Relaxed structures from a DFT study of an adatom of O on free-standing monolayer WSi2N4

They can include metastable forms and reference structures, such as a clean host or a free molecule. Learned potentials proposed many of the starting structures, and made any amorphous part.

A slab (N144OSi72W36, charge +1, net moment 1 μB), relaxed in rev-vdW-DF2:
253
Lattice="17.4433 0 0 -8.7216 15.1063 0 0 0 23" pbc="T T F"
N 1.453 0.839 6.884
N 4.36 0.84 6.885
N 7.268 0.841 6.882
N 10.176 0.84 6.885
N 13.083 0.839 6.884
N 15.99 0.847 6.86
N 0 3.36 6.881
N 2.907 3.357 6.883
N 5.814 3.357 6.883
N 8.721 3.357 6.883
N 11.629 3.357 6.883
N 14.536 3.36 6.881
N -1.454 5.877 6.878
N 1.454 5.876 6.881
N 4.361 5.875 6.883
N 7.268 5.875 6.881
N 10.175 5.875 6.883
N 13.082 5.876 6.882
N -2.907 8.394 6.879
N 0 8.394 6.879
N 2.908 8.393 6.881
N 5.815 8.394 6.885
N 8.721 8.394 6.885
N 11.628 8.393 6.881
N -4.36 10.911 6.88
N -1.454 10.911 6.878
N 1.453 10.911 6.88
N 4.36 10.91 6.883
N 7.268 10.912 6.883
N 10.176 10.91 6.883
N -5.813 13.428 6.882
N -2.907 13.429 6.883
N 0 13.429 6.883
N 2.906 13.428 6.882
N 5.808 13.425 6.862
N 8.728 13.425 6.862
Si 7.268 14.269 7.331
Si -0.002 1.68 7.368
Si 2.905 1.679 7.373
Si 5.814 1.679 7.373
Si 8.722 1.679 7.373
Si 11.631 1.678 7.373
Si 14.538 1.68 7.369
Si -1.454 4.199 7.368
Si 1.454 4.197 7.371
Si 4.361 4.196 7.372
Si 7.268 4.197 7.372
Si 10.175 4.196 7.372
Si 13.082 4.197 7.371
Si -2.907 6.715 7.369
Si 0 6.715 7.369
Si 2.908 6.715 7.371
Si 5.815 6.714 7.372
Si 8.721 6.714 7.372
Si 11.628 6.715 7.371
Si -4.361 9.232 7.369
Si -1.454 9.233 7.369
Si 1.454 9.232 7.369
Si 4.361 9.232 7.372
Si 7.268 9.234 7.374
Si 10.175 9.232 7.372
Si -5.813 11.75 7.37
Si -2.907 11.75 7.37
Si -0.001 11.75 7.37
Si 2.906 11.75 7.37
Si 5.813 11.752 7.37
Si 8.723 11.752 7.37
Si -7.269 14.266 7.37
Si -4.361 14.268 7.373
Si -1.454 14.269 7.372
Si 1.454 14.268 7.373
Si 4.361 14.266 7.37
N -0.003 1.685 9.118
N 2.902 1.679 9.122
N 5.814 1.678 9.12
N 8.721 1.678 9.12
N 11.634 1.679 9.122
N 14.539 1.685 9.118
N -1.454 4.205 9.116
N 1.454 4.198 9.119
N 4.36 4.195 9.119
N 7.268 4.198 9.119
N 10.176 4.195 9.119
N 13.082 4.198 9.119
N -2.906 6.717 9.116
N -0.001 6.717 9.116
N 2.907 6.716 9.118
N 5.816 6.715 9.119
N 8.72 6.715 9.119
N 11.629 6.716 9.118
N -4.36 9.231 9.117
N -1.454 9.234 9.116
N 1.453 9.231 9.117
N 4.359 9.232 9.121
N 7.268 9.237 9.122
N 10.177 9.232 9.121
N -5.81 11.749 9.118
N -2.904 11.748 9.117
N -0.003 11.748 9.117
N 2.902 11.749 9.118
N 5.811 11.75 9.12
N 8.725 11.75 9.12
N -7.262 14.26 9.121
N -4.363 14.266 9.121
N -1.454 14.269 9.119
N 1.455 14.266 9.121
N 4.355 14.26 9.121
N 7.268 14.27 9.067
W 5.813 -0.001 10.369
W 8.723 -0.001 10.369
W -1.454 2.528 10.366
W 1.447 2.522 10.368
W 4.358 2.515 10.37
W 7.268 2.52 10.37
W 10.178 2.515 10.37
W 13.089 2.522 10.368
W -2.909 5.039 10.366
W 0.002 5.039 10.366
W 2.908 5.039 10.367
W 5.812 5.035 10.369
W 8.724 5.035 10.369
W 11.628 5.039 10.368
W -4.358 7.553 10.368
W -1.454 7.558 10.367
W 1.45 7.553 10.367
W 4.362 7.552 10.368
W 7.268 7.56 10.369
W 10.174 7.552 10.368
W -5.811 10.072 10.368
W -2.909 10.069 10.368
W 0.001 10.069 10.368
W 2.904 10.072 10.367
W 5.809 10.075 10.369
W 8.727 10.076 10.37
W -7.263 12.584 10.369
W -4.356 12.586 10.368
W -1.454 12.591 10.368
W 1.449 12.586 10.368
W 4.355 12.584 10.369
W 7.268 12.609 10.362
W -5.817 15.102 10.371
W 2.91 15.102 10.371
W 5.834 15.098 10.36
W 8.702 15.098 10.36
N 7.268 14.275 11.488
N -0.012 1.675 11.611
N 2.9 1.678 11.617
N 5.814 1.678 11.618
N 8.722 1.678 11.618
N 11.636 1.678 11.617
N 14.548 1.675 11.611
N -1.454 4.205 11.613
N 1.454 4.199 11.613
N 4.359 4.196 11.618
N 7.268 4.198 11.619
N 10.177 4.196 11.618
N 13.082 4.199 11.613
N -2.906 6.716 11.617
N -0.001 6.716 11.617
N 2.907 6.716 11.617
N 5.815 6.715 11.618
N 8.721 6.715 11.618
N 11.629 6.716 11.617
N -4.36 9.231 11.618
N -1.454 9.233 11.618
N 1.453 9.231 11.618
N 4.358 9.23 11.613
N 7.268 9.239 11.616
N 10.178 9.231 11.613
N -5.809 11.748 11.615
N -2.905 11.748 11.618
N -0.003 11.748 11.618
N 2.902 11.748 11.615
N 5.813 11.761 11.614
N 8.723 11.761 11.614
N -7.275 14.255 11.616
N -4.361 14.266 11.614
N -1.454 14.269 11.618
N 1.453 14.266 11.615
N 4.368 14.255 11.616
Si -0.021 1.648 13.37
Si 14.557 1.648 13.37
Si 2.896 1.672 13.37
Si 5.812 1.677 13.369
Si 8.725 1.677 13.369
Si 11.64 1.672 13.37
Si -1.454 4.188 13.368
Si 1.449 4.19 13.365
Si 4.358 4.195 13.368
Si 7.268 4.197 13.369
Si 10.178 4.195 13.368
Si 13.087 4.19 13.366
Si -2.907 6.712 13.368
Si -0.001 6.712 13.368
Si 2.907 6.715 13.367
Si 5.815 6.717 13.368
Si 8.721 6.717 13.368
Si 11.629 6.715 13.367
Si -4.364 9.234 13.368
Si -1.454 9.233 13.368
Si 1.456 9.234 13.368
Si 4.365 9.241 13.365
Si 7.268 9.244 13.369
Si 10.171 9.241 13.365
Si -5.824 11.755 13.37
Si -2.91 11.751 13.369
Si 0.002 11.751 13.369
Si 2.916 11.755 13.369
Si 5.833 11.789 13.375
Si 8.703 11.789 13.375
Si -7.314 14.26 13.38
Si -4.372 14.266 13.367
Si -1.454 14.268 13.368
Si 1.465 14.266 13.367
Si 4.406 14.26 13.38
N 1.446 0.835 13.849
N 4.357 0.839 13.85
N 10.179 0.839 13.85
N 13.09 0.835 13.849
N 0 3.348 13.836
N 14.536 3.348 13.836
N 1.454 5.872 13.85
N 13.082 5.872 13.85
N 5.816 8.396 13.849
N 8.72 8.396 13.849
N 4.37 10.916 13.837
N 10.166 10.916 13.837
N -5.825 13.433 13.84
N 2.918 13.433 13.84
N 7.268 0.84 13.854
N 15.99 0.838 13.887
N 2.905 3.354 13.85
N 5.814 3.357 13.853
N 8.722 3.357 13.853
N 11.631 3.354 13.85
N -1.454 5.871 13.852
N 4.361 5.875 13.852
N 7.268 5.876 13.854
N 10.175 5.875 13.852
N -2.908 8.393 13.852
N 0.001 8.393 13.852
N 2.911 8.395 13.851
N 11.625 8.395 13.851
N -4.364 10.913 13.852
N -1.454 10.912 13.854
N 1.457 10.912 13.851
N 7.268 10.917 13.851
N -2.911 13.43 13.85
N 0.003 13.43 13.85
N 5.82 13.425 13.911
N 8.716 13.426 13.911
Si 7.268 14.28 14.575
O 7.266 14.409 16.14

A slab (N144OSi72W36), relaxed in rev-vdW-DF2:
253
Lattice="17.4433 0 0 -8.7216 15.1063 0 0 0 23" pbc="T T F"
N 1.452 0.838 6.844
N 4.36 0.839 6.844
N 7.268 0.84 6.841
N 10.177 0.839 6.844
N 13.084 0.838 6.844
N 15.99 0.846 6.822
N 0 3.358 6.842
N 2.907 3.356 6.844
N 5.814 3.357 6.84
N 8.722 3.357 6.84
N 11.629 3.356 6.844
N 14.536 3.358 6.843
N -1.454 5.875 6.839
N 1.454 5.874 6.841
N 4.361 5.874 6.841
N 7.268 5.875 6.84
N 10.175 5.874 6.841
N 13.082 5.874 6.841
N -2.907 8.392 6.838
N 0 8.392 6.838
N 2.908 8.392 6.841
N 5.815 8.393 6.844
N 8.721 8.393 6.844
N 11.628 8.392 6.841
N -4.36 10.91 6.839
N -1.453 10.91 6.838
N 1.453 10.91 6.839
N 4.36 10.909 6.843
N 7.268 10.912 6.844
N 10.176 10.909 6.843
N -5.813 13.428 6.843
N -2.907 13.428 6.841
N 0 13.428 6.841
N 2.906 13.428 6.843
N 5.808 13.424 6.822
N 8.728 13.424 6.822
Si -0.002 1.679 7.339
Si 2.905 1.677 7.342
Si 5.814 1.679 7.339
Si 8.722 1.679 7.339
Si 11.631 1.677 7.342
Si 14.538 1.679 7.339
Si -1.454 4.198 7.338
Si 1.453 4.196 7.34
Si 4.361 4.196 7.339
Si 7.268 4.196 7.338
Si 10.175 4.196 7.339
Si 13.083 4.196 7.34
Si -2.907 6.714 7.336
Si 0 6.714 7.336
Si 2.908 6.714 7.338
Si 5.815 6.714 7.339
Si 8.721 6.714 7.339
Si 11.629 6.714 7.338
Si -4.36 9.232 7.336
Si -1.454 9.232 7.335
Si 1.453 9.232 7.336
Si 4.361 9.232 7.34
Si 7.268 9.234 7.342
Si 10.175 9.232 7.34
Si -5.813 11.749 7.338
Si -2.907 11.749 7.336
Si 0 11.749 7.336
Si 2.906 11.749 7.338
Si 5.813 11.751 7.339
Si 8.723 11.751 7.339
Si -7.269 14.265 7.339
Si -4.361 14.267 7.34
Si -1.453 14.267 7.338
Si 1.454 14.267 7.34
Si 4.362 14.265 7.339
Si 7.268 14.267 7.3
N 7.268 14.267 9.032
N -0.003 1.684 9.085
N 2.903 1.676 9.087
N 5.814 1.678 9.082
N 8.722 1.678 9.082
N 11.633 1.676 9.087
N 14.539 1.684 9.085
N -1.454 4.202 9.082
N 1.452 4.197 9.084
N 4.36 4.195 9.082
N 7.268 4.196 9.081
N 10.176 4.195 9.082
N 13.084 4.198 9.084
N -2.907 6.717 9.08
N 0 6.717 9.08
N 2.907 6.714 9.081
N 5.815 6.715 9.082
N 8.721 6.715 9.082
N 11.629 6.714 9.081
N -4.358 9.231 9.08
N -1.454 9.232 9.079
N 1.451 9.231 9.079
N 4.359 9.232 9.084
N 7.268 9.237 9.087
N 10.177 9.232 9.084
N -5.809 11.746 9.082
N -2.905 11.748 9.08
N -0.002 11.748 9.08
N 2.902 11.746 9.082
N 5.808 11.749 9.085
N 8.728 11.749 9.085
N -7.265 14.261 9.085
N -4.36 14.265 9.084
N -1.454 14.266 9.081
N 1.453 14.265 9.084
N 4.357 14.261 9.085
W 5.816 -0.001 10.331
W 8.72 -0.001 10.331
W -1.454 2.526 10.334
W 1.446 2.52 10.335
W 4.356 2.515 10.333
W 7.268 2.517 10.332
W 10.179 2.515 10.333
W 13.089 2.52 10.335
W -2.907 5.04 10.332
W 0 5.04 10.332
W 2.908 5.037 10.331
W 5.814 5.036 10.332
W 8.722 5.036 10.332
W 11.629 5.037 10.331
W -4.359 7.554 10.332
W -1.454 7.555 10.332
W 1.452 7.554 10.331
W 4.36 7.552 10.331
W 7.268 7.558 10.333
W 10.176 7.552 10.331
W -5.81 10.069 10.332
W -2.906 10.07 10.332
W -0.002 10.07 10.332
W 2.903 10.069 10.332
W 5.809 10.076 10.335
W 8.727 10.076 10.335
W -7.261 12.584 10.334
W -4.357 12.586 10.332
W -1.454 12.587 10.332
W 1.45 12.586 10.332
W 4.354 12.585 10.334
W 7.268 12.61 10.328
W -5.816 15.099 10.335
W 2.909 15.099 10.335
W 5.833 15.096 10.328
W 8.703 15.096 10.328
N 7.268 14.268 11.451
N -0.01 1.677 11.579
N 2.902 1.676 11.581
N 5.814 1.678 11.582
N 8.722 1.678 11.582
N 11.634 1.676 11.581
N 14.546 1.677 11.579
N -1.454 4.204 11.579
N 1.454 4.2 11.578
N 4.36 4.196 11.582
N 7.268 4.196 11.582
N 10.176 4.196 11.582
N 13.082 4.2 11.578
N -2.907 6.717 11.582
N 0 6.717 11.582
N 2.907 6.714 11.581
N 5.814 6.715 11.582
N 8.722 6.715 11.582
N 11.629 6.714 11.581
N -4.358 9.231 11.582
N -1.454 9.232 11.583
N 1.451 9.231 11.582
N 4.358 9.23 11.577
N 7.268 9.237 11.581
N 10.178 9.23 11.578
N -5.808 11.746 11.579
N -2.905 11.748 11.582
N -0.002 11.748 11.582
N 2.9 11.745 11.579
N 5.81 11.759 11.579
N 8.726 11.759 11.579
N -7.274 14.259 11.58
N -4.358 14.265 11.578
N -1.454 14.267 11.581
N 1.45 14.266 11.578
N 4.367 14.259 11.58
Si -0.034 1.636 13.346
Si 14.57 1.636 13.346
Si 2.892 1.67 13.332
Si 5.811 1.677 13.329
Si 8.726 1.677 13.329
Si 11.644 1.67 13.333
Si -1.454 4.183 13.333
Si 1.446 4.186 13.328
Si 4.357 4.194 13.329
Si 7.268 4.196 13.33
Si 10.179 4.194 13.329
Si 13.09 4.186 13.328
Si -2.907 6.711 13.33
Si -0.001 6.711 13.33
Si 2.907 6.714 13.329
Si 5.815 6.718 13.329
Si 8.721 6.718 13.329
Si 11.629 6.714 13.329
Si -4.363 9.234 13.33
Si -1.454 9.232 13.33
Si 1.456 9.234 13.33
Si 4.366 9.243 13.328
Si 7.268 9.249 13.332
Si 10.17 9.243 13.328
Si -5.826 11.756 13.333
Si -2.911 11.751 13.33
Si 0.003 11.751 13.33
Si 2.918 11.756 13.333
Si 5.834 11.8 13.346
Si 8.702 11.8 13.346
Si -7.322 14.259 13.346
Si -4.373 14.266 13.328
Si -1.454 14.267 13.329
Si 1.466 14.266 13.328
Si 4.415 14.259 13.346
N 1.447 0.836 13.816
N 4.357 0.839 13.816
N 7.268 0.84 13.819
N 10.179 0.839 13.816
N 13.089 0.836 13.817
N 0 3.347 13.804
N 14.536 3.347 13.804
N 2.905 3.354 13.816
N 5.814 3.357 13.82
N 8.722 3.357 13.82
N 11.631 3.354 13.816
N -1.454 5.871 13.819
N 1.454 5.871 13.817
N 4.361 5.874 13.819
N 7.268 5.875 13.82
N 10.175 5.874 13.819
N 13.082 5.871 13.817
N -2.908 8.392 13.821
N 0.001 8.392 13.821
N 2.911 8.394 13.817
N 5.816 8.396 13.816
N 8.72 8.396 13.816
N 11.626 8.394 13.817
N -4.364 10.912 13.819
N -1.454 10.911 13.821
N 1.457 10.912 13.819
N 4.37 10.915 13.804
N 7.268 10.918 13.816
N 10.166 10.915 13.804
N -5.823 13.433 13.804
N -2.91 13.43 13.817
N 0.003 13.43 13.817
N 2.916 13.433 13.804
N 15.99 0.835 13.876
N 5.818 13.43 13.876
N 8.718 13.43 13.876
Si 7.268 14.267 14.642
O 7.268 14.268 16.178

A slab (N144OSi72W36, charge -1, net moment 1 μB), relaxed in rev-vdW-DF2:
253
Lattice="17.4433 0 0 -8.7216 15.1063 0 0 0 23" pbc="T T F"
N 1.46 0.836 6.812
N 4.363 0.839 6.831
N 7.268 0.84 6.831
N 10.175 0.84 6.83
N 13.082 0.839 6.83
N 15.984 0.836 6.811
N 0 3.364 6.812
N 2.907 3.357 6.833
N 5.814 3.357 6.833
N 8.722 3.358 6.831
N 11.63 3.357 6.832
N 14.537 3.357 6.832
N -1.453 5.876 6.831
N 1.454 5.876 6.83
N 4.361 5.874 6.833
N 7.268 5.875 6.83
N 10.176 5.875 6.83
N 13.083 5.874 6.833
N -2.907 8.392 6.831
N 0 8.393 6.829
N 2.908 8.392 6.83
N 5.815 8.392 6.831
N 8.722 8.393 6.83
N 11.629 8.392 6.831
N -4.361 10.91 6.831
N -1.453 10.91 6.829
N 1.454 10.91 6.828
N 4.361 10.91 6.83
N 7.269 10.911 6.833
N 10.175 10.911 6.833
N -5.813 13.427 6.831
N -2.906 13.427 6.829
N 0 13.428 6.828
N 2.907 13.427 6.828
N 5.814 13.427 6.83
N 8.722 13.429 6.832
Si 0 1.679 7.3
Si 2.906 1.677 7.338
Si 5.814 1.678 7.337
Si 8.722 1.679 7.335
Si 11.63 1.678 7.336
Si 14.538 1.677 7.336
Si -1.451 4.196 7.337
Si 1.452 4.196 7.337
Si 4.358 4.195 7.339
Si 7.268 4.196 7.336
Si 10.177 4.196 7.335
Si 13.085 4.195 7.339
Si -2.906 6.713 7.337
Si 0 6.714 7.336
Si 2.907 6.713 7.337
Si 5.814 6.713 7.335
Si 8.722 6.714 7.335
Si 11.63 6.713 7.336
Si -4.36 9.232 7.335
Si -1.453 9.232 7.334
Si 1.454 9.232 7.334
Si 4.361 9.232 7.335
Si 7.269 9.233 7.335
Si 10.175 9.233 7.336
Si -2.907 11.75 7.335
Si 0 11.749 7.333
Si 2.908 11.75 7.334
Si -5.814 11.751 7.337
Si 5.815 11.751 7.336
Si 8.722 11.753 7.339
Si -7.267 14.269 7.338
Si -4.36 14.267 7.336
Si -1.453 14.267 7.334
Si 1.454 14.267 7.334
Si 4.361 14.267 7.335
Si 7.268 14.269 7.336
N 0 1.679 9.029
N 2.91 1.673 9.077
N 5.814 1.677 9.077
N 8.722 1.678 9.074
N 11.629 1.677 9.076
N 14.534 1.673 9.076
N -1.45 4.201 9.077
N 1.45 4.201 9.077
N 4.357 4.194 9.079
N 7.267 4.196 9.075
N 10.176 4.196 9.075
N 13.086 4.194 9.079
N -2.906 6.714 9.077
N 0 6.718 9.075
N 2.906 6.714 9.077
N 5.814 6.713 9.075
N 8.722 6.714 9.075
N 11.629 6.713 9.075
N -4.36 9.232 9.075
N -1.453 9.234 9.074
N 1.453 9.234 9.074
N 4.36 9.232 9.074
N 7.269 9.233 9.075
N 10.175 9.233 9.076
N -2.906 11.749 9.074
N 0 11.749 9.074
N 2.905 11.749 9.074
N -5.813 11.75 9.077
N 5.814 11.75 9.076
N 8.722 11.754 9.079
N -7.262 14.268 9.077
N -4.357 14.265 9.076
N -1.452 14.266 9.074
N 1.452 14.266 9.074
N 4.357 14.265 9.075
N 7.262 14.268 9.076
W 0 0.022 10.323
W 5.816 -0.001 10.328
W 8.721 -0.001 10.328
W 11.627 -0.001 10.327
W -1.434 2.507 10.323
W 1.434 2.507 10.323
W 4.357 2.512 10.331
W 7.268 2.517 10.327
W 10.175 2.517 10.327
W 13.085 2.512 10.331
W -2.901 5.035 10.331
W 0 5.039 10.331
W 2.901 5.035 10.331
W 5.811 5.033 10.329
W 8.722 5.035 10.328
W 11.632 5.033 10.329
W -4.36 7.554 10.328
W -1.453 7.555 10.328
W 1.453 7.555 10.328
W 4.36 7.554 10.327
W 7.268 7.554 10.328
W 10.176 7.554 10.328
W -5.814 10.071 10.328
W -2.906 10.072 10.328
W 0 10.072 10.328
W 2.906 10.071 10.327
W 5.814 10.071 10.327
W 8.722 10.075 10.329
W -7.265 12.594 10.331
W -4.359 12.588 10.328
W -1.453 12.588 10.328
W 1.453 12.588 10.327
W 4.359 12.588 10.327
W 7.265 12.594 10.331
W -5.812 15.105 10.331
W 5.811 15.105 10.33
N 0 1.679 11.465
N 2.898 1.672 11.582
N 5.817 1.678 11.577
N 8.721 1.678 11.579
N 11.626 1.678 11.577
N 14.545 1.672 11.581
N -1.444 4.192 11.581
N 1.443 4.192 11.582
N 4.357 4.194 11.58
N 7.267 4.196 11.579
N 10.176 4.196 11.579
N 13.086 4.194 11.579
N -2.908 6.716 11.577
N 0 6.719 11.578
N 2.908 6.717 11.577
N 5.814 6.714 11.579
N 8.722 6.714 11.58
N 11.629 6.714 11.579
N -4.361 9.232 11.579
N -1.453 9.233 11.58
N 1.453 9.233 11.58
N 4.361 9.232 11.579
N 7.268 9.232 11.579
N 10.175 9.232 11.579
N -5.813 11.748 11.577
N -2.906 11.749 11.58
N 0 11.749 11.58
N 2.905 11.749 11.58
N 5.812 11.748 11.576
N 8.721 11.754 11.58
N -7.267 14.278 11.582
N -4.356 14.265 11.579
N -1.452 14.266 11.58
N 1.452 14.266 11.58
N 4.356 14.264 11.577
N 7.266 14.278 11.581
Si 2.852 1.67 13.342
Si 5.801 1.676 13.324
Si 8.721 1.678 13.324
Si 11.642 1.677 13.323
Si 14.591 1.67 13.341
Si -1.419 4.153 13.341
Si 1.418 4.153 13.342
Si 4.344 4.187 13.328
Si 7.263 4.194 13.324
Si 10.179 4.194 13.324
Si 13.098 4.187 13.327
Si -2.899 6.703 13.323
Si 0 6.7 13.328
Si 2.898 6.703 13.323
Si 5.81 6.711 13.324
Si 8.721 6.714 13.324
Si 11.633 6.711 13.324
Si -4.36 9.232 13.324
Si -1.453 9.228 13.326
Si 1.453 9.228 13.325
Si 4.36 9.232 13.324
Si 7.268 9.237 13.324
Si 10.175 9.237 13.324
Si 0 11.749 13.325
Si -5.819 11.762 13.324
Si -2.91 11.752 13.326
Si 2.91 11.752 13.325
Si 5.819 11.762 13.323
Si 8.722 11.768 13.328
Si -7.289 14.32 13.342
Si -4.373 14.274 13.329
Si -1.457 14.268 13.325
Si 1.457 14.268 13.325
Si 4.373 14.274 13.327
Si 7.288 14.319 13.341
N 4.353 0.844 13.809
N 7.265 0.841 13.819
N 10.177 0.841 13.819
N 13.09 0.844 13.807
N 2.901 3.354 13.821
N 5.811 3.357 13.818
N 8.721 3.358 13.82
N 11.632 3.357 13.818
N 14.542 3.354 13.82
N -1.454 5.865 13.808
N 1.454 5.866 13.808
N 4.359 5.872 13.818
N 7.267 5.874 13.821
N 10.176 5.874 13.821
N 13.084 5.872 13.818
N -2.908 8.389 13.82
N 0 8.389 13.821
N 2.907 8.389 13.819
N 5.815 8.392 13.82
N 8.721 8.393 13.821
N 11.628 8.392 13.821
N -4.364 10.911 13.82
N -1.455 10.91 13.822
N 1.454 10.91 13.822
N 4.364 10.911 13.819
N 7.269 10.913 13.818
N 10.173 10.913 13.819
N -5.823 13.432 13.809
N -2.91 13.43 13.821
N 0 13.429 13.822
N 2.91 13.43 13.82
N 5.822 13.432 13.808
N 8.721 13.435 13.82
N 1.453 0.839 13.89
N 15.99 0.84 13.888
N -0.001 3.356 13.889
Si -0.001 1.678 14.649
O -0.003 1.678 16.189

A slab (N144OSi72W36, charge -2), relaxed in rev-vdW-DF2:
253
Lattice="17.4433 0 0 -8.7216 15.1063 0 0 0 23" pbc="T T F"
N 1.46 0.836 6.805
N 4.362 0.839 6.825
N 7.268 0.839 6.826
N 10.175 0.839 6.825
N 13.081 0.839 6.823
N 15.984 0.836 6.804
N 0 3.364 6.804
N 2.907 3.357 6.826
N 5.814 3.357 6.827
N 8.722 3.357 6.826
N 11.63 3.357 6.826
N 14.536 3.357 6.825
N -1.454 5.876 6.824
N 1.454 5.876 6.824
N 4.361 5.874 6.827
N 7.268 5.875 6.826
N 10.175 5.875 6.826
N 13.083 5.874 6.826
N -2.907 8.393 6.826
N 0 8.393 6.825
N 2.907 8.392 6.825
N 5.815 8.392 6.826
N 8.722 8.393 6.826
N 11.629 8.392 6.826
N -4.361 10.91 6.826
N -1.454 10.91 6.825
N 1.454 10.91 6.824
N 4.361 10.91 6.825
N 7.269 10.911 6.826
N 10.175 10.911 6.827
N -5.813 13.427 6.825
N -2.907 13.428 6.825
N 0 13.428 6.825
N 2.907 13.428 6.824
N 5.814 13.427 6.823
N 8.722 13.428 6.825
Si 0 1.679 7.305
Si 2.904 1.677 7.342
Si 5.812 1.677 7.339
Si 8.722 1.678 7.337
Si 11.632 1.677 7.338
Si 14.539 1.677 7.341
Si -1.451 4.194 7.341
Si 1.451 4.194 7.341
Si 4.358 4.194 7.341
Si 7.267 4.195 7.337
Si 10.177 4.195 7.337
Si 13.086 4.194 7.341
Si -2.905 6.712 7.338
Si 0 6.712 7.338
Si 2.905 6.712 7.338
Si 5.813 6.713 7.337
Si 8.722 6.714 7.336
Si 11.631 6.713 7.337
Si -4.36 9.232 7.337
Si -1.453 9.231 7.337
Si 1.453 9.231 7.336
Si 4.36 9.232 7.336
Si 7.268 9.233 7.337
Si 10.176 9.233 7.337
Si 0 11.749 7.336
Si -5.815 11.752 7.339
Si -2.908 11.75 7.337
Si 2.908 11.75 7.336
Si 5.815 11.752 7.338
Si 8.722 11.753 7.341
Si -7.268 14.27 7.342
Si -4.362 14.268 7.339
Si -1.454 14.267 7.337
Si 1.454 14.267 7.336
Si 4.363 14.268 7.338
Si 7.268 14.27 7.341
N 0 1.678 9.028
N 2.907 1.675 9.075
N 5.813 1.678 9.075
N 8.722 1.678 9.074
N 11.63 1.678 9.074
N 14.537 1.675 9.073
N -1.45 4.197 9.074
N 1.45 4.197 9.074
N 4.36 4.195 9.077
N 7.267 4.196 9.075
N 10.176 4.196 9.074
N 13.084 4.195 9.076
N -2.906 6.713 9.075
N 0 6.715 9.075
N 2.906 6.713 9.075
N 5.814 6.713 9.074
N 8.722 6.714 9.074
N 11.63 6.714 9.075
N -4.36 9.232 9.074
N -1.453 9.232 9.074
N 1.453 9.232 9.074
N 4.36 9.232 9.073
N 7.268 9.232 9.074
N 10.175 9.232 9.075
N -2.907 11.749 9.075
N 0 11.749 9.074
N 2.906 11.749 9.073
N -5.815 11.751 9.076
N 5.815 11.751 9.074
N 8.722 11.751 9.077
N -7.266 14.269 9.075
N -4.36 14.267 9.075
N -1.453 14.266 9.074
N 1.453 14.266 9.074
N 4.36 14.267 9.074
N 7.265 14.269 9.073
W 0 0.032 10.324
W 2.903 0.002 10.333
W 5.813 0 10.329
W 8.722 0 10.328
W 11.631 0 10.328
W 14.54 0.002 10.332
W -1.426 2.502 10.324
W 1.427 2.502 10.324
W 4.354 2.516 10.333
W 7.266 2.517 10.328
W 10.177 2.517 10.328
W 13.089 2.516 10.332
W -2.902 5.031 10.332
W 0 5.031 10.332
W 2.902 5.031 10.332
W 5.812 5.034 10.329
W 8.722 5.035 10.328
W 11.632 5.034 10.329
W -4.359 7.552 10.328
W -1.453 7.552 10.329
W 1.453 7.552 10.329
W 4.359 7.552 10.328
W 7.267 7.553 10.328
W 10.176 7.554 10.328
W -5.814 10.073 10.328
W -2.907 10.071 10.329
W 0 10.071 10.328
W 2.907 10.071 10.328
W 5.814 10.073 10.327
W 8.722 10.074 10.329
W -7.27 12.595 10.333
W -4.362 12.59 10.33
W -1.454 12.589 10.329
W 1.454 12.589 10.328
W 4.362 12.59 10.328
W 7.269 12.595 10.332
N 0 1.678 11.501
N 2.892 1.675 11.59
N 5.816 1.679 11.581
N 8.722 1.678 11.58
N 11.628 1.678 11.58
N 14.55 1.675 11.589
N -1.443 4.185 11.59
N 1.443 4.185 11.59
N 4.359 4.195 11.583
N 7.268 4.196 11.58
N 10.175 4.196 11.58
N 13.084 4.195 11.582
N -2.908 6.715 11.581
N 0 6.717 11.581
N 2.908 6.715 11.58
N 5.814 6.714 11.58
N 8.722 6.714 11.58
N 11.629 6.714 11.58
N -4.361 9.232 11.581
N -1.453 9.232 11.582
N 1.454 9.232 11.581
N 4.361 9.232 11.58
N 7.268 9.232 11.58
N 10.176 9.232 11.581
N -5.814 11.748 11.581
N -2.907 11.749 11.582
N 0 11.749 11.581
N 2.907 11.749 11.581
N 5.814 11.748 11.58
N 8.721 11.751 11.582
N -7.273 14.282 11.59
N -4.359 14.266 11.582
N -1.453 14.267 11.582
N 1.453 14.267 11.581
N 4.358 14.266 11.581
N 7.272 14.281 11.589
Si 2.849 1.669 13.343
Si 5.799 1.675 13.324
Si 8.722 1.677 13.323
Si 11.644 1.675 13.323
Si 14.594 1.67 13.342
Si -1.417 4.15 13.342
Si 1.417 4.15 13.342
Si 4.343 4.186 13.327
Si 7.263 4.193 13.323
Si 10.18 4.193 13.323
Si 13.1 4.186 13.327
Si -2.897 6.702 13.324
Si 0 6.698 13.329
Si 2.897 6.702 13.323
Si 5.809 6.711 13.322
Si 8.722 6.714 13.322
Si 11.634 6.711 13.323
Si -4.36 9.232 13.324
Si -1.453 9.227 13.325
Si 1.453 9.227 13.324
Si 4.359 9.232 13.323
Si 7.268 9.238 13.322
Si 10.175 9.238 13.323
Si 0 11.749 13.324
Si -5.82 11.764 13.324
Si -2.911 11.752 13.325
Si 2.911 11.752 13.324
Si 5.819 11.764 13.323
Si 8.722 11.77 13.327
Si -7.29 14.322 13.343
Si -4.375 14.275 13.33
Si -1.458 14.269 13.325
Si 1.458 14.269 13.324
Si 4.374 14.275 13.328
Si 7.289 14.322 13.342
N 4.354 0.843 13.818
N 7.266 0.841 13.826
N 10.177 0.841 13.825
N 13.089 0.843 13.816
N 2.902 3.354 13.83
N 5.811 3.357 13.825
N 8.722 3.357 13.825
N 11.632 3.357 13.824
N 14.541 3.354 13.829
N -1.454 5.867 13.817
N 1.454 5.867 13.817
N 4.359 5.872 13.824
N 7.267 5.874 13.825
N 10.176 5.874 13.825
N 13.084 5.872 13.825
N -2.908 8.39 13.826
N 0 8.39 13.826
N 2.908 8.39 13.825
N 5.815 8.392 13.825
N 8.722 8.393 13.825
N 11.628 8.392 13.825
N -4.363 10.911 13.826
N -1.454 10.91 13.827
N 1.454 10.91 13.826
N 4.363 10.911 13.825
N 7.269 10.913 13.824
N 10.174 10.913 13.825
N -5.822 13.432 13.818
N -2.909 13.429 13.827
N 0 13.429 13.827
N 2.909 13.429 13.826
N 5.821 13.432 13.817
N 8.721 13.434 13.829
N 1.46 0.836 13.915
N 15.983 0.836 13.913
N -0.001 3.364 13.914
Si -0.001 1.678 14.649
O -0.001 1.678 16.196
